Relaxed structures: Im-3m Ta(100) on R-3 CaPtF6(11-20)

8 cells of Ta(100) on 2 of CaPtF6(11-20), with [02-1] along [2-201]; the film is strained by +4.8% and −3.9% in the plane and −0.2% along its normal. The learned potential PET-MAD placed the film on the substrate, for up to three pairs of terminations. DFT then relaxed up to 6 Å on each side of the interface, with the rest of the substrate held and the rest of the film rigid, and the same atoms of each slab alone.

The interface (Ca16F96Pt16Ta56), relaxed in r2SCAN+rVV10:
184
Lattice="1.3326 7.5686 0 -11.555 0 0 0 0 44.8" pbc="T T F"
F -8.15 6.731 6.77
F -2.373 6.731 6.77
F -8.39 1.841 7.378
F -2.612 1.841 7.378
F -5.559 7.046 7.536
F 0.219 7.046 7.536
Pt -8.576 0.059 8.199
Pt -2.799 0.059 8.199
Ca -7.982 3.832 8.404
Ca -2.204 3.832 8.404
F -10.292 0.657 8.96
F -4.515 0.657 8.96
F -5.949 3.251 9.027
F -0.172 3.251 9.027
F -7.434 5.902 9.072
F -1.656 5.902 9.072
F -7.624 0.885 9.712
F -1.847 0.885 9.712
F -10.355 5.446 9.85
F -4.577 5.446 9.85
F -9.154 3.14 10.105
F -3.377 3.14 10.105
Ca -5.786 0.011 10.656
Ca -0.008 0.011 10.656
Pt -10.882 3.782 10.714
Pt -5.104 3.782 10.714
F -6.839 4.403 11.326
F -1.061 4.403 11.326
F -5.57 2.096 11.538
F 0.207 2.096 11.538
F -8.305 6.915 11.674
F -2.527 6.915 11.674
F -10.011 4.359 12.335
F -4.234 4.359 12.335
F -8.359 1.724 12.391
F -2.582 1.724 12.391
F -5.628 6.95 12.519
F 0.149 6.95 12.519
Pt -8.666 0 13.227
Pt -2.889 0 13.227
Ca -8 3.784 13.227
Ca -2.222 3.784 13.227
F -10.371 0.619 13.935
F -4.594 0.619 13.935
F -7.667 5.852 14.083
F -1.889 5.852 14.083
F -6.066 3.125 14.197
F -0.288 3.125 14.197
F -7.712 0.659 14.791
F -1.934 0.659 14.791
F -10.555 5.501 14.905
F -4.778 5.501 14.905
F -9.183 3.166 15.053
F -3.406 3.166 15.053
Ca -5.777 0 15.761
Ca 0 0 15.761
Pt -5.111 3.784 15.761
Pt 0.666 3.784 15.761
F -6.816 4.403 16.469
F -1.039 4.403 16.469
F -5.445 2.067 16.616
F 0.333 2.067 16.616
F -8.288 6.909 16.731
F -2.511 6.909 16.731
F -9.934 4.444 17.325
F -4.157 4.444 17.325
F -8.333 1.717 17.439
F -2.555 1.717 17.439
F -5.628 6.95 17.586
F 0.149 6.95 17.586
Pt -8.666 0 18.294
Pt -2.889 0 18.294
Ca -8 3.784 18.294
Ca -2.222 3.784 18.294
F -10.371 0.619 19.003
F -4.594 0.619 19.003
F -7.667 5.852 19.15
F -1.889 5.852 19.15
F -6.066 3.125 19.264
F -0.288 3.125 19.264
F -7.712 0.659 19.858
F -1.934 0.659 19.858
F -10.555 5.501 19.973
F -4.778 5.501 19.973
F -9.183 3.166 20.12
F -3.406 3.166 20.12
Ca -5.777 0 20.828
Ca 0 0 20.828
Pt -5.111 3.784 20.828
Pt 0.666 3.784 20.828
F -11.089 2.051 21.645
F -6.784 4.418 21.564
F -8.308 6.678 21.635
F -5.541 2.106 21.721
F -1.039 4.266 21.659
F -2.461 7.348 21.683
F -8.373 1.499 22.307
F -4.142 4.315 22.431
F -9.866 4.363 22.383
F 0.163 6.472 22.537
F -5.489 6.887 22.738
F -1.792 1.574 22.761
Pt -7.399 7.384 23.201
Pt -1.414 7.413 23.33
Ca -7.768 3.386 23.356
Ca -2.21 3.587 23.549
F -10.551 0.197 23.77
F -2.669 5.772 23.911
F -4.244 0.906 24.07
F -7.773 5.682 24.074
Ca -10.277 5.629 24.498
F -7.782 0.605 24.7
F -9.271 3.73 24.784
F -6.271 3.362 24.942
Ca -4.369 6.935 24.876
F -0.305 7.325 24.925
F -0.662 4.378 24.996
F -3.84 4.244 26.18
F -5.897 0.95 26.423
F -2.207 2.019 26.375
F -5.721 6.069 26.381
F -2.551 6.977 26.4
F -10.281 6.167 26.794
F -7.92 6.97 26.817
F 0.136 1.269 26.867
Pt -6.372 3.547 27.004
Pt -1.547 4.509 27.044
F -9.94 3.628 27.096
Ta -1.391 2.021 28.162
Ta -3.977 4.037 28.198
Ta -6.639 5.97 28.169
Ta -10.56 0.06 28.266
Ta -5.965 1.237 28.35
Ta -2.076 6.838 28.292
Ta -8.483 3.151 28.405
Ta 0.617 4.99 28.385
Ta -8.221 0.719 29.918
Ta -3.673 1.663 29.874
Ta -1.737 4.45 29.931
Ta -4.325 6.373 29.866
Ta -10.749 2.521 30.034
Ta -6.191 3.586 29.978
Ta -8.775 5.403 30.027
Ta 0.156 7.32 29.983
Ta -10.444 0.214 31.605
Ta -5.918 1.169 31.566
Ta -1.451 2.115 31.582
Ta -8.462 3.046 31.609
Ta -3.974 4.015 31.562
Ta 0.481 4.946 31.611
Ta -6.518 5.913 31.574
Ta -2.079 6.83 31.57
Ta -8.184 0.697 33.228
Ta -3.685 1.643 33.228
Ta -10.74 2.589 33.228
Ta -6.24 3.535 33.228
Ta -1.741 4.482 33.228
Ta -8.796 5.428 33.228
Ta -4.296 6.374 33.228
Ta 0.203 7.32 33.228
Ta -10.434 0.224 34.89
Ta -5.935 1.17 34.89
Ta -1.435 2.116 34.89
Ta -8.49 3.062 34.89
Ta -3.991 4.008 34.89
Ta 0.509 4.954 34.89
Ta -6.546 5.9 34.89
Ta -2.047 6.847 34.89
Ta -8.187 0.695 36.561
Ta -3.687 1.641 36.561
Ta -10.743 2.587 36.561
Ta -6.243 3.534 36.561
Ta -1.743 4.48 36.561
Ta -8.799 5.426 36.561
Ta -4.299 6.372 36.561
Ta 0.201 7.318 36.561
Ta -10.439 0.223 38.001
Ta -5.939 1.169 38.001
Ta -1.439 2.115 38.001
Ta -8.495 3.061 38.001
Ta -3.995 4.007 38.001
Ta 0.505 4.953 38.001
Ta -6.551 5.899 38.001
Ta -2.051 6.845 38.001

The strained slab of Im-3m Ta(100) alone (Ta56), relaxed in r2SCAN+rVV10:
56
Lattice="1.3326 7.5686 0 -11.555 0 0 0 0 23.04" pbc="T T F"
Ta -10.427 0.171 6.739
Ta -5.913 1.134 6.739
Ta -1.429 2.063 6.739
Ta -8.47 3.039 6.739
Ta -3.98 3.961 6.738
Ta 0.535 4.928 6.738
Ta -6.536 5.849 6.739
Ta -2.026 6.821 6.738
Ta -8.17 0.658 8.185
Ta -3.671 1.604 8.2
Ta -10.726 2.55 8.185
Ta -6.224 3.495 8.198
Ta -1.724 4.442 8.184
Ta -8.78 5.388 8.201
Ta -4.28 6.333 8.188
Ta 0.218 7.28 8.199
Ta -10.417 0.186 9.844
Ta -5.922 1.128 9.844
Ta -1.418 2.078 9.845
Ta -8.476 3.021 9.844
Ta -3.973 3.97 9.845
Ta 0.523 4.914 9.845
Ta -6.528 5.862 9.845
Ta -2.031 6.805 9.845
Ta -8.168 0.657 11.519
Ta -3.668 1.603 11.519
Ta -10.723 2.549 11.519
Ta -6.224 3.495 11.519
Ta -1.724 4.441 11.519
Ta -8.779 5.387 11.519
Ta -4.28 6.333 11.519
Ta 0.22 7.28 11.519
Ta -10.418 0.184 13.18
Ta -5.918 1.13 13.18
Ta -1.418 2.076 13.18
Ta -8.474 3.022 13.18
Ta -3.974 3.968 13.18
Ta 0.526 4.914 13.18
Ta -6.53 5.86 13.18
Ta -2.03 6.806 13.18
Ta -8.171 0.655 14.851
Ta -3.671 1.601 14.851
Ta -10.726 2.547 14.851
Ta -6.226 3.493 14.851
Ta -1.727 4.439 14.851
Ta -8.782 5.385 14.851
Ta -4.282 6.332 14.851
Ta 0.217 7.278 14.851
Ta -10.422 0.183 16.291
Ta -5.922 1.129 16.291
Ta -1.423 2.075 16.291
Ta -8.478 3.021 16.291
Ta -3.978 3.967 16.291
Ta 0.521 4.913 16.291
Ta -6.534 5.859 16.291
Ta -2.034 6.805 16.291
